Relaxed structures: amorphous SiO2/HfO2 with an oxide layer of 75% Ta and 25% W

Each slab has the added oxide between SiO2 below and HfO2 above. Learned potentials melted, quenched and relaxed it. DFT then relaxed only its middle, for up to 12 steps.

A slab (Hf24O117Si24Ta6W2), relaxed in r2SCAN:
173
Lattice="10.5 0 0 0 10.5 0 0 0 30" pbc="T T F"
O 0.84 8.941 5.217
O 9.098 7.178 5.46
O 5.346 7.885 5.536
O 3.725 9.862 5.481
O 8.989 4.465 5.722
O 6.382 10.398 5.671
O 1.665 0.791 5.784
O 8.192 1.866 5.877
O 2.261 3.598 5.949
O 4.191 5.452 5.913
O 6.791 5.821 5.937
Si 2.143 9.735 5.922
Si 9.937 8.491 5.996
Si 5.168 9.394 6.104
O 8.937 9.77 6.086
Si 8.383 5.905 6.206
Si 5.375 6.476 6.335
Si 7.77 0.373 6.385
Si 1.586 2.216 6.546
Si 9.028 3.075 6.574
Si 2.922 4.879 6.74
O 0.037 2.566 6.752
O 1.899 6.135 6.979
O 2.336 8.826 7.283
O 10.449 7.977 7.451
O 5.347 9.317 7.733
O 8.534 5.994 7.832
Si 1.474 7.513 7.759
O 2.355 1.893 7.933
O 5.153 6.781 7.932
O 7.542 0.557 7.981
O 8.458 3.424 8.072
O 3.437 4.273 8.171
Si 5.214 8.133 8.847
Si 8.52 4.809 8.942
Si 2.932 2.97 8.986
O 1.707 7.108 9.294
Si 7.517 10.115 9.383
O 6.716 8.653 9.467
O 9.845 4.612 9.779
O 9.068 9.783 9.823
O 1.705 3.558 9.851
O 3.977 2.361 10.028
O 7.301 5.02 9.995
O 4.21 8.213 10.071
O 6.881 0.621 10.501
Si 0.542 4.195 10.74
Si 1.407 7.054 10.881
O 0.507 8.36 11.135
Si 9.955 9.601 11.176
O 5.373 6.192 11.309
O 0.829 5.641 11.395
Si 6.935 5.711 11.422
O 0.245 0.464 11.485
Si 4.308 7.387 11.476
O 7.86 7.023 11.625
Si 3.801 2.405 11.65
O 2.791 6.979 11.738
O 0.254 3.084 11.873
Si 6.656 1.135 12.013
O 2.489 1.59 12.122
O 5.208 1.856 12.184
O 3.557 3.956 12.153
Si 0.872 1.653 12.384
O 8.979 9.254 12.418
O 7.792 2.14 12.554
O 7.199 4.755 12.701
O 4.665 8.317 12.737
Si 8.434 7.818 12.912
O 6.653 10.351 13.01
O 9.616 6.982 13.573
W 3.193 4.746 13.816
O 0.515 1.518 13.941
Ta 7.964 3.479 13.963
O 7.252 8.009 14.008
Ta 5.709 9.112 14.037
O 1.636 5.581 14.138
O 4.514 5.774 14.218
O 9.648 4.079 14.34
O 4.566 0.266 14.37
O 3.16 3.342 14.862
Hf 10.335 6.014 15.034
O 8.277 1.89 15.238
O 7.015 4.034 15.506
Hf 10.319 1.813 15.761
O 5.253 8.998 15.899
O 0.606 7.568 16.025
W 4.655 0.552 16.179
O 5.13 2.376 16.151
O 2.918 1.114 16.334
O 8.742 5.934 16.255
O 0.32 0.018 16.542
O 0.9 3.23 16.643
O 6.516 0.593 16.765
O 3.059 5.044 16.868
Ta 7.158 2.377 17.008
O 5.597 6.759 17.032
Hf 3.136 3.035 17.056
Ta 7.059 5.594 17.059
Ta 0.909 8.894 17.31
O 9.067 2.737 17.431
O 2.725 7.635 17.596
O 4.235 10.075 17.781
O 6.499 3.997 17.859
Si 2.686 6.056 18.039
Ta 5.002 8.37 18.007
O 9.979 8.473 18.362
O 4.448 2.428 18.496
Hf 0.064 3.587 18.63
O 6.678 8.854 18.633
O 7.666 6.144 18.716
O 1.97 2.803 18.794
O 1.333 5.444 18.86
O 7.15 1.846 19.026
O 1.656 9.496 19.069
O 3.756 5.914 19.269
O 10.306 1.984 19.822
O 4.379 8.409 19.826
O 9.002 4.108 20.068
Hf 5.189 2.145 20.224
Hf 10.396 8.971 20.284
Hf 8.358 2.107 20.547
Hf 7.227 9.094 20.549
O 8.863 10.324 20.488
O 3.586 0.733 20.576
Hf 1.903 1.972 20.599
Hf 7.982 5.836 20.618
Hf 2.633 5.127 20.683
O 8.986 7.569 20.71
Hf 2.89 9.324 20.66
O 3.663 3.454 20.853
O 6.314 0.36 21.092
O 6.558 3.523 21.077
O 1.119 3.849 21.132
O 6.499 7.22 21.14
O 1.382 7.646 21.056
O 1.106 0.108 21.182
O 2.448 2.037 22.748
O 7.696 2.048 22.739
O 2.45 5.543 22.746
O 7.7 5.534 22.739
O 2.446 9.039 22.747
O 7.694 9.036 22.738
O 5.17 2.041 22.934
O 10.422 2.041 22.934
O 5.173 5.54 22.932
O 10.425 5.542 22.939
O 5.169 9.041 22.935
O 10.42 9.041 22.933
Hf 1.039 0.291 23.23
Hf 6.286 0.291 23.222
Hf 1.042 3.791 23.23
Hf 6.293 3.791 23.225
Hf 1.041 7.292 23.232
Hf 6.288 7.291 23.221
Hf 3.707 2.039 24.33
Hf 8.954 2.04 24.323
Hf 3.71 5.539 24.328
Hf 8.954 5.538 24.325
Hf 3.704 9.039 24.33
Hf 8.953 9.039 24.322
O 2.413 0.289 24.701
O 7.663 0.292 24.687
O 2.418 3.792 24.7
O 7.666 3.792 24.7
O 2.416 7.292 24.703
O 7.664 7.288 24.691
O 4.856 0.29 24.754
O 10.103 0.29 24.751
O 4.86 3.79 24.752
O 10.107 3.789 24.753
O 4.858 7.289 24.751
O 10.105 7.292 24.755

A slab (Hf24O117Si24Ta6W2), relaxed in r2SCAN:
173
Lattice="10.5 0 0 0 10.5 0 0 0 30" pbc="T T F"
O 9.739 0.756 5.19
O 1.187 9.284 5.32
O 9.006 8.667 5.518
O 8.738 3.546 5.617
O 8.251 6.157 5.602
Si 10.173 9.781 5.776
O 3.973 8.956 5.919
O 6.047 0.08 6.035
O 2.245 6.961 5.977
Si 9.345 2.083 6.101
O 5.645 2.652 6.127
O 3.972 4.904 6.126
O 6.487 8.022 6.188
Si 2.411 8.58 6.192
Si 8.047 7.609 6.315
Si 8.325 4.835 6.539
O 3.032 2.526 6.644
Si 5.438 9.182 6.595
Si 6.451 1.424 6.839
O 0.265 2.458 6.767
Si 4.377 3.445 6.758
Si 2.793 5.747 6.905
O 8.058 1.578 6.961
Si 1.647 2.975 7.399
O 1.712 4.614 7.377
O 6.914 4.845 7.385
O 10.213 9.863 7.397
O 9.506 5.06 7.651
O 2.159 9.079 7.728
O 8.411 7.379 7.924
O 3.34 6.514 8.218
O 5.422 9.258 8.238
O 4.755 3.789 8.319
O 0.404 7.352 8.321
Si 0.667 8.96 8.341
O 5.941 1.275 8.372
Si 9.608 6.411 8.55
O 1.731 2.239 8.828
Si 6.05 4.673 8.766
Si 5.138 0.08 9.136
O 3.557 0.395 9.153
O 5.627 6.104 9.379
Si 4.058 6.461 9.643
Si 2.188 0.977 9.722
O 1.043 10.032 9.705
O 6.898 3.777 9.823
O 9.309 6.098 10.091
O 3.707 7.843 10.402
O 3.464 5.24 10.498
O 5.657 10.435 10.653
O 10.391 8.12 11.135
O 2.397 1.503 11.206
Si 7.055 3.019 11.232
O 0.99 5.594 11.242
Si 0.567 9.566 11.423
O 7.705 1.409 11.542
Si 10.151 6.504 11.451
O 5.59 2.424 11.725
Si 2.485 5.321 11.789
O 10.276 0.317 11.858
Si 6.153 0.869 11.875
Si 3.236 8.092 11.955
O 2.046 9.193 12.014
O 8.184 3.713 12.093
O 0.518 2.839 12.405
Si 2.091 2.456 12.514
O 2.772 3.917 12.508
O 2.853 6.667 12.621
O 4.529 8.665 12.664
O 9.556 6.271 12.9
Ta 9.349 2.326 13.002
O 5.954 0.185 13.306
O 2.557 1.622 13.787
O 5.933 5.46 13.937
Si 5.141 9.392 13.944
O 9.544 0.875 14.205
O 9.233 3.512 14.388
O 6.228 8.411 14.623
Hf 9.681 5.618 14.837
O 3.942 9.899 14.905
O 0.966 4.855 15.047
W 6.122 6.578 15.206
O 4.188 6.992 15.372
Ta 2.789 0.794 15.532
O 7.884 6.469 15.514
O 4.748 1.832 15.623
O 0.008 7.43 15.564
O 1.196 10.147 15.758
O 7.853 1.331 15.875
O 1.1 2.123 15.957
Ta 9.992 0.908 16.061
W 6.209 1.321 16.575
Hf 0.922 4.026 16.805
O 9.701 5.063 16.946
O 5.685 5.891 16.977
Ta 0.594 8.414 16.952
Ta 3.656 6.538 17.111
O 2.464 8.024 17.134
O 9.626 9.813 17.092
O 2.646 5.016 17.158
O 5.92 10.225 17.231
O 3.019 0.842 17.371
O 9.727 1.824 17.693
O 6.361 2.114 18.154
O 0.195 7.252 18.401
O 4.401 6.928 18.85
O 0.599 4.325 18.924
O 7.794 7.04 18.864
O 0.923 9.58 18.901
O 4.711 4.216 19.027
O 7.769 4.466 19.041
Hf 9.456 5.686 18.997
Hf 2.641 0.217 19.241
Hf 9.748 0.394 19.215
Hf 6.144 5.8 19.172
O 4.353 9.555 19.185
O 7.837 10.066 19.258
Hf 5.921 0.357 19.464
O 1.166 1.494 19.74
O 4.014 1.569 19.852
O 9.314 1.968 20.407
Hf 7.856 8.332 20.507
Hf 0.707 3.227 20.552
Hf 7.811 3.229 20.621
Ta 4.474 3.269 20.553
Hf 4.198 8.115 20.602
Hf 0.806 8.181 20.551
O 6.22 1.992 20.723
O 2.453 7.125 20.665
O 9.583 7.098 20.675
O 6.082 7.164 20.718
O 2.658 3.894 20.988
O 9.55 4.47 21.021
O 2.553 9.66 21.047
O 9.696 9.666 20.976
O 6.064 4.514 21.072
O 6.107 9.668 21.078
O 0.828 3.253 22.692
O 4.353 3.254 22.694
O 7.841 3.251 22.698
O 0.843 8.504 22.69
O 4.363 8.505 22.687
O 7.853 8.502 22.692
O 0.844 0.531 22.883
O 4.348 0.533 22.881
O 7.847 0.533 22.89
O 0.845 5.779 22.89
O 4.351 5.78 22.891
O 7.847 5.782 22.896
Hf 2.596 4.673 23.175
Hf 6.099 4.667 23.183
Hf 9.593 4.667 23.181
Hf 2.597 9.922 23.167
Hf 6.099 9.918 23.171
Hf 9.595 9.917 23.174
Hf 0.84 2.005 24.275
Hf 4.345 2.003 24.276
Hf 7.843 2.004 24.283
Hf 0.849 7.256 24.276
Hf 4.354 7.258 24.275
Hf 7.851 7.258 24.282
O 2.587 3.303 24.642
O 2.604 8.556 24.639
O 2.594 0.863 24.693
O 6.09 0.858 24.698
O 9.596 0.858 24.701
O 6.093 3.301 24.66
O 9.586 3.301 24.659
O 2.6 6.116 24.699
O 6.098 6.112 24.707
O 9.602 6.111 24.705
O 6.104 8.555 24.651
O 9.6 8.553 24.653

A slab (Hf24O117Si24Ta6W2), relaxed in r2SCAN:
173
Lattice="10.5 0 0 0 10.5 0 0 0 30" pbc="T T F"
O 0.157 7.94 5.328
O 8.508 2.124 5.361
O 2.84 7.321 5.411
O 8 7.351 5.372
O 0.565 1.267 5.515
O 2.162 9.77 5.525
O 5.884 2.443 5.6
O 5.411 6.386 5.576
O 3.276 1.653 5.732
O 7.429 4.682 5.729
O 9.048 9.944 5.726
Si 1.643 8.293 5.908
Si 9.534 1 5.994
Si 7.337 3.072 6.034
Si 6.974 6.236 6.047
Si 9.2 8.319 5.978
Si 1.981 0.748 6.14
Si 3.934 6.487 6.27
O 3.195 5.057 6.495
Si 4.66 1.943 6.55
O 4.979 0.571 7.366
O 1.437 8.235 7.505
O 9.583 1.3 7.597
O 7.467 2.858 7.642
O 4.41 3.12 7.639
O 7.012 6.582 7.649
O 9.196 7.953 7.58
O 4.149 7.168 7.712
O 1.915 0.639 7.786
Si 3.121 4.091 7.783
O 1.792 3.168 7.915
O 7.395 0.229 8.212
Si 8.22 1.629 8.4
Si 5.835 0.018 8.619
Si 8.152 7.243 8.609
Si 1.863 1.843 8.878
O 5.454 8.995 8.903
Si 4.209 8.028 9.077
Si 1.492 8.287 9.073
O 3.275 4.766 9.249
O 2.926 8.982 9.401
O 8.67 5.99 9.528
O 1.606 6.737 9.534
O 7.707 8.356 9.684
O 0.248 8.977 9.817
O 0.602 1.727 9.896
O 8.39 2.039 9.909
O 5.709 0.873 9.961
O 3.121 1.943 10.001
Si 2.859 5.961 10.226
O 4.173 6.943 10.299
Si 8.49 5.634 11.12
Si 7.6 8.393 11.3
Si 8.194 2.546 11.416
O 7.896 4.147 11.412
Si 0.043 9.065 11.433
Si 5.905 0.513 11.526
Si 0.508 1.544 11.515
Si 3.382 1.954 11.658
O 2.223 5.565 11.667
O 10.004 5.668 11.695
O 7.521 6.815 11.746
O 6.452 9.474 11.744
O 9.002 8.954 11.862
O 0.549 10.489 11.914
O 4.356 0.656 12.03
O 6.993 1.634 12.06
O 9.655 2.241 12.081
O 0.932 7.888 12.088
O 1.857 2.088 12.22
Si 0.871 6.28 12.26
O 4.148 3.045 12.639
O 0.88 6.03 13.854
O 8.559 5.417 14.532
Ta 4.405 2.996 14.586
O 8.221 0.018 14.684
O 5.715 1.442 14.681
O 0.483 0.114 14.779
O 9.422 2.615 14.907
O 5.598 4.343 14.939
O 2.986 1.534 14.964
O 2.861 4.141 15.017
O 3.31 6.839 15.035
Ta 1.861 5.625 15.356
O 5.776 9.007 15.436
W 9.544 1.001 15.49
O 2.889 9.311 15.737
Ta 6.504 0.229 15.792
Ta 2.054 0.422 16.014
O 0.341 4.558 16.115
W 9.027 4.835 16.058
Ta 4.306 8.013 16.157
O 4.567 2.833 16.68
O 7.737 3.716 16.733
O 5.244 6.467 16.801
O 8.162 0.923 16.911
O 0.345 1.223 16.957
Hf 5.759 4.435 17.012
O 1.492 6.7 16.967
O 8.755 6.239 17.146
O 5.589 0.52 17.355
O 2.689 0.833 17.786
O 3.946 8.309 17.985
O 4.302 4.769 18.473
Hf 4.468 1.867 18.56
O 1.622 9.072 18.578
O 6.311 2.928 18.68
O 9.867 3.151 18.669
O 6.664 5.549 18.672
Ta 1.123 7.25 18.705
O 9.781 8.255 18.705
Hf 8.159 1.906 18.757
O 2.729 2.928 18.917
O 6.529 8.059 18.907
Hf 1.036 1.788 18.956
Hf 4.837 6.741 18.993
Hf 8.241 6.917 19.128
O 9.746 0.718 19.347
O 10.34 5.934 19.388
O 2.585 6.32 19.537
O 7.245 0.528 19.786
O 4.502 0.21 19.855
Hf 2.881 9.522 20.142
Hf 3.141 4.397 20.24
Hf 6.374 4.304 20.308
Hf 9.795 4.29 20.342
Hf 6.244 9.498 20.285
Hf 10.078 9.514 20.269
O 1.468 0.438 20.426
O 8.13 5.557 20.62
O 4.664 2.993 20.682
O 8.137 3 20.671
O 1.108 3.328 20.706
O 4.859 5.607 20.742
O 4.531 8.252 20.695
O 8.242 8.452 20.741
O 1.136 8.216 20.782
O 2.912 4.187 22.401
O 6.409 4.194 22.398
O 9.91 4.188 22.396
O 2.913 9.435 22.399
O 6.41 9.443 22.396
O 9.907 9.438 22.397
O 2.909 1.658 22.592
O 6.409 1.666 22.59
O 9.911 1.661 22.592
O 2.909 6.908 22.594
O 6.41 6.916 22.597
O 9.91 6.911 22.587
Hf 1.161 2.775 22.882
Hf 4.659 2.778 22.881
Hf 8.16 2.779 22.879
Hf 1.16 8.024 22.879
Hf 4.658 8.027 22.884
Hf 8.16 8.029 22.88
Hf 2.909 0.189 23.984
Hf 6.409 0.192 23.98
Hf 9.908 0.19 23.982
Hf 2.909 5.438 23.985
Hf 6.409 5.442 23.985
Hf 9.909 5.441 23.979
O 1.159 1.336 24.411
O 4.659 1.338 24.408
O 8.158 1.339 24.405
O 1.159 4.145 24.353
O 4.661 4.146 24.356
O 8.16 4.147 24.353
O 1.157 6.587 24.408
O 4.657 6.588 24.412
O 8.162 6.589 24.407
O 1.158 9.394 24.35
O 4.661 9.396 24.357
O 8.16 9.397 24.355

A slab (Hf24O117Si24Ta6W2), relaxed in r2SCAN:
173
Lattice="10.5 0 0 0 10.5 0 0 0 30" pbc="T T F"
O 2.934 7.616 5.083
O 2.021 5.082 5.236
O 2.283 10.496 5.451
O 10.009 3.853 5.602
O 4.697 5.555 5.641
Si 3.159 6.142 5.767
O 1.854 2.555 5.856
O 7.084 4.106 5.857
Si 1.091 3.98 6.035
Si 2.674 8.983 5.965
O 6.705 0.15 6.215
Si 2.622 1.268 6.435
O 4.266 1.364 6.422
Si 8.585 3.684 6.448
O 9.384 10.019 6.412
Si 6.032 5.204 6.531
O 4.204 9.258 6.542
Si 5.177 0.056 6.822
O 8.49 2.088 6.792
O 6.965 6.523 6.784
O 1.292 8.655 6.796
Si 8.154 0.487 6.943
O 9.471 7.399 7.015
Si 10.236 8.835 7.207
O 2.877 6.383 7.354
O 1.141 4.42 7.601
O 8.774 4.814 7.628
Si 8.352 6.4 7.647
O 2.164 1.002 7.994
O 5.543 4.683 8.005
Si 2.068 5.465 8.417
O 5.476 10.496 8.384
O 8.065 0.122 8.521
O 10.206 9.215 8.788
O 3.151 4.58 9.184
O 7.989 6.726 9.181
O 1.082 6.388 9.276
Si 4.746 4.543 9.389
Si 1.737 1.223 9.545
O 0.365 2.134 9.539
Si 9.072 10.006 9.643
Si 5.712 10.445 9.98
O 5.132 3.12 10.082
O 2.688 2.281 10.315
O 5.683 8.86 10.303
O 4.965 5.699 10.491
O 1.652 10.354 10.453
Si 8.297 7.311 10.639
O 8.361 8.912 10.561
O 6.956 0.761 10.66
O 9.645 0.465 10.784
O 4.494 0.628 10.793
Si 0.74 6.483 10.859
Si 10.128 2.01 10.99
Si 4.141 2.173 10.952
O 9.677 6.738 11.194
O 8.695 2.674 11.35
O 1.61 7.759 11.35
O 0.997 4.999 11.426
O 7.112 7.156 11.738
Si 5.896 8.245 11.784
Si 1.549 9.34 11.781
Si 7.594 1.574 11.92
Si 4.521 5.784 12.065
O 0.732 2.342 12.158
O 4.577 7.395 12.295
O 4.003 2.75 12.501
O 3.113 5.237 12.596
O 2.898 9.666 12.626
O 6.474 2.418 12.682
O 0.23 9.427 12.732
O 5.906 9.444 12.844
Ta 1.701 3.885 12.855
O 5.621 4.896 12.853
O 8.237 0.622 13.044
Si 5.371 3.368 13.315
O 0.144 4.484 13.793
Hf 9.123 9.654 13.902
Ta 4.2 9.232 13.958
O 2.429 3.439 14.588
O 5.197 7.771 14.783
O 5.4 3.393 14.919
O 7.877 8.41 14.959
O 4.622 0.14 15.139
O 2.872 8.906 15.252
O 9.899 0.048 15.377
Ta 9.902 4.403 15.505
O 8.101 3.98 15.554
Ta 6.482 7.836 16.126
O 10.284 6.073 16.167
O 1.699 0.472 16.371
O 0.453 3.22 16.452
O 6.551 6.033 16.477
Hf 2.522 3.267 16.569
Ta 6.295 3.96 16.556
Ta 3.526 10.113 16.716
W 0.142 10.456 17.148
O 6.619 2.208 17.175
O 2.291 5.218 17.208
O 10.41 8.697 17.244
O 4.976 8.778 17.18
O 3.65 1.645 17.256
O 4.531 4.145 17.342
Hf 1.097 6.915 17.502
O 9.191 1.043 17.558
O 2.442 8.516 17.609
O 7.477 8.785 17.678
O 7.492 4.228 18.243
Hf 8.004 2.133 18.587
O 0.881 0.329 18.844
O 3.666 10.279 18.811
O 2.173 3.149 18.907
Hf 3.518 4.937 19.027
O 10.367 6.212 18.961
Hf 3.802 8.251 19.114
O 2.335 6.677 19.201
O 9.643 3.283 19.285
O 4.889 6.431 19.283
Hf 3.598 1.682 19.425
W 7.665 9.21 19.42
Hf 8.673 5.173 19.537
O 7.127 0.531 19.559
O 7.702 7.027 19.619
O 9.339 9.636 19.63
O 4.746 3.423 19.967
O 5.662 8.909 20.01
Hf 0.737 3.142 20.599
O 0.603 8.361 20.737
Hf 1.007 6.512 20.761
Hf 0.56 10.307 20.834
O 2.094 1.481 20.922
O 2.379 4.801 20.891
Hf 6.08 7.029 20.87
O 4.61 1.13 21.149
O 7.509 4.41 21.058
O 3.295 8.164 21.059
O 10.127 4.932 21.21
O 9.967 1.532 21.27
O 7.595 8.888 21.336
Hf 5.8 3.459 21.766
Hf 5.928 10.231 21.926
O 5.014 5.483 21.953
O 6.896 1.779 22.18
O 7.451 6.636 22.381
O 5.41 8.166 22.573
O 1.883 9.974 22.572
O 1.518 3.33 22.697
O 1.737 6.59 22.711
O 9.894 9.949 22.695
Hf 3.095 1.338 22.834
O 9.78 6.808 22.949
Hf 8.7 1.195 22.986
O 4.143 3.156 22.986
Hf 3.037 4.951 23.011
Hf 8.733 5.018 22.951
Hf 3.326 8.375 23.02
O 9.389 3.114 23.19
O 4.322 10.299 23.258
Hf 8.396 8.317 23.356
O 7.393 10.111 23.354
O 6.824 4.53 23.731
Hf 5.951 6.394 23.81
O 3.956 6.541 24.072
Hf 0.702 10.047 24.284
Hf 0.526 3.163 24.391
Hf 0.64 6.701 24.41
O 1.914 1.379 24.496
O 9.91 1.197 24.678
O 1.906 4.805 24.719
O 9.93 4.988 24.731
O 1.995 8.426 24.65
O 7.226 7.521 24.761
O 9.968 8.458 24.835

A slab (Hf24O117Si24Ta6W2), relaxed in r2SCAN:
173
Lattice="10.5 0 0 0 10.5 0 0 0 30" pbc="T T F"
O 0.076 7.246 5.122
O 2.615 6.814 5.298
O 3.907 4.44 5.702
O 7.717 6.801 5.651
O 5.443 2.107 5.788
O 6.523 4.466 5.839
O 1.752 9.341 5.764
O 3.986 0.092 5.948
O 5.176 6.732 5.94
Si 1.427 7.761 5.873
Si 3.738 6.014 6.13
Si 9.23 7.217 6.051
O 6.92 10.473 6.134
O 9.103 8.836 6.237
Si 5.208 3.607 6.265
Si 6.545 5.991 6.407
Si 5.449 0.635 6.468
Si 2.524 10.424 6.695
O 1.488 1.186 6.921
Si 8.323 10.082 6.904
O 9.348 0.839 7.106
O 10.342 3.313 7.135
O 9.539 5.99 7.095
O 1.266 7.563 7.49
Si 0.108 1.765 7.616
O 3.376 6.123 7.715
O 5.057 3.62 7.882
Si 10.142 4.735 7.916
O 5.37 0.556 8.087
O 6.45 5.825 8.058
O 2.964 9.984 8.214
O 7.96 9.428 8.331
O 1.083 5.178 8.526
Si 2.001 6.512 8.486
Si 5.653 4.68 8.945
Si 4.172 0.146 9.093
O 0.193 1.676 9.236
O 9.147 4.437 9.16
O 6.553 3.776 9.902
O 4.686 5.544 9.928
Si 8.246 9.199 9.883
O 2.392 6.871 9.997
O 3.722 1.373 10.055
O 4.78 9.484 10.064
O 9.839 8.914 10.349
O 7.812 7.737 10.543
Si 9.563 4.652 10.711
O 7.625 10.441 10.676
Si 0.262 2.001 10.832
O 10.075 6.181 10.863
Si 3.622 6.28 10.905
O 0.245 3.611 11.065
Si 9.344 7.571 11.169
O 1.558 1.369 11.512
Si 6.846 3.682 11.477
Si 3.159 1.296 11.596
Si 4.558 9.138 11.638
O 9.509 1.411 11.653
O 8.289 4.405 11.678
O 4.103 7.59 11.726
Si 8.002 0.929 11.894
O 6.955 2.133 11.857
O 3.19 5.134 11.971
O 3.56 10.324 12.182
O 5.651 4.271 12.357
O 3.683 2.538 12.491
O 5.882 9.202 12.551
Si 4.111 4.082 12.823
O 9.389 7.709 12.795
O 7.054 6.226 13.313
O 7.807 0.26 13.351
Si 6.663 9.723 13.856
W 8.346 6.899 14.135
O 4.013 4.473 14.387
O 9.444 5.408 14.483
O 7.532 8.555 14.562
O 5.579 10.323 14.905
O 1.484 4.846 15.152
O 2.58 7.282 15.222
Ta 10.283 4.161 15.763
Ta 3.116 5.478 15.798
O 8.901 2.84 15.933
O 8.007 6.66 16.049
O 0.965 2.502 16.069
O 5.017 6.333 16.135
O 3.651 1.365 16.619
Ta 5.263 0.181 16.75
O 6.605 1.525 16.843
Ta 2.205 8.116 16.905
W 6.566 6.215 17.033
O 0.447 8.718 16.993
O 3.562 9.384 17.244
O 3.095 3.951 17.252
Ta 2.199 2.211 17.371
O 10.237 4.837 17.404
O 6.398 9.412 17.394
Ta 8.4 1.781 17.467
O 6.814 4.513 17.459
O 2.732 6.42 17.522
O 9.821 0.607 17.602
O 6.79 7.118 18.485
O 1.916 0.674 18.83
O 8.643 3.036 18.901
Hf 10.401 9.517 18.899
O 1.435 3.081 19.015
O 1.754 8.433 19.043
O 4.971 0.466 19.059
O 7.803 0.729 19.09
O 4.947 5.625 19.248
O 8.632 8.677 19.155
O 5.033 3.171 19.257
O 4.947 8.47 19.402
Hf 3.302 4.437 19.493
O 1.494 5.541 19.464
O 8.54 5.529 19.469
Hf 6.74 9.466 19.453
Hf 6.685 4.406 19.597
Hf 10.271 4.472 19.559
Hf 3.36 9.624 19.567
O 10.291 0.372 20.71
Hf 1.48 1.748 20.667
Hf 8.5 1.69 20.732
Hf 5.04 1.756 20.689
Hf 8.611 7.119 20.725
O 10.39 8.169 20.717
Hf 1.558 7.049 20.788
Hf 5.024 7.013 20.788
O 3.185 2.901 20.871
O 6.871 2.888 20.936
O 10.238 2.921 20.928
O 6.851 8.114 21.018
O 3.229 8.181 21.09
O 6.694 0.326 21.212
O 3.238 0.399 21.163
O 3.328 5.619 21.208
O 6.647 5.599 21.223
O 10.266 5.679 21.259
O 8.506 6.749 22.843
O 1.512 6.755 22.845
O 4.995 6.756 22.846
O 1.509 1.508 22.864
O 5 1.508 22.863
O 8.506 1.503 22.861
O 8.507 4.221 23.047
O 1.51 9.48 23.047
O 5.006 9.48 23.047
O 8.508 9.476 23.04
O 1.508 4.226 23.057
O 5.007 4.226 23.057
Hf 3.258 0.099 23.344
Hf 6.758 0.093 23.339
Hf 10.259 0.093 23.34
Hf 3.257 5.343 23.335
Hf 6.758 5.337 23.331
Hf 10.257 5.337 23.331
Hf 8.507 2.754 24.447
Hf 1.509 8.003 24.431
Hf 5.006 8.005 24.432
Hf 8.508 8.002 24.426
Hf 1.507 2.756 24.451
Hf 5.007 2.757 24.45
O 3.256 1.461 24.826
O 6.758 1.458 24.817
O 10.257 1.456 24.819
O 3.256 6.71 24.81
O 6.756 6.709 24.797
O 10.259 6.706 24.799
O 3.257 3.905 24.87
O 6.761 3.903 24.869
O 10.254 3.901 24.868
O 6.76 9.149 24.858
O 10.256 9.146 24.856
O 3.258 9.153 24.863
